Relaxed surfaces of HfTiO4 (C2/c)

Miller indices refer to the conventional cell with roughly a = 6.6 Å, b = 10.4 Å, c = 4.9 Å, beta = 130.9°. A slab's termination, or an adsorbate's site, needn't be the most stable one. Unless it was free, the lattice is the bulk crystal's, which may come from another functional.

A (010) slab (4 Hf, 16 O and 4 Ti atoms), relaxed in r2SCAN:
24
Lattice="4.8778 0 0 -0.5895 4.9834 0 0 0 24.517" pbc="T T F"
O 4.66 1.156 7.427
O 2.067 3.827 7.427
Ti 3.658 0 8.377
Hf 0.925 2.492 8.432
O 2.35 1.18 9.154
O 4.377 3.804 9.154
O -0.024 1.376 10.081
O 1.873 3.607 10.081
Ti 1.219 0 10.635
Hf 3.364 2.492 11.026
O 2.424 0.796 11.764
O 4.303 4.187 11.764
O 4.598 1.696 12.753
O 2.129 3.288 12.753
Hf 3.658 0 13.491
Ti 0.925 2.492 13.882
O 2.168 1.116 14.436
O -0.318 3.868 14.436
O 4.672 1.312 15.363
O 2.055 3.671 15.363
Hf 1.219 0 16.085
Ti 3.364 2.492 16.14
O 2.362 1.335 17.09
O 4.366 3.648 17.09
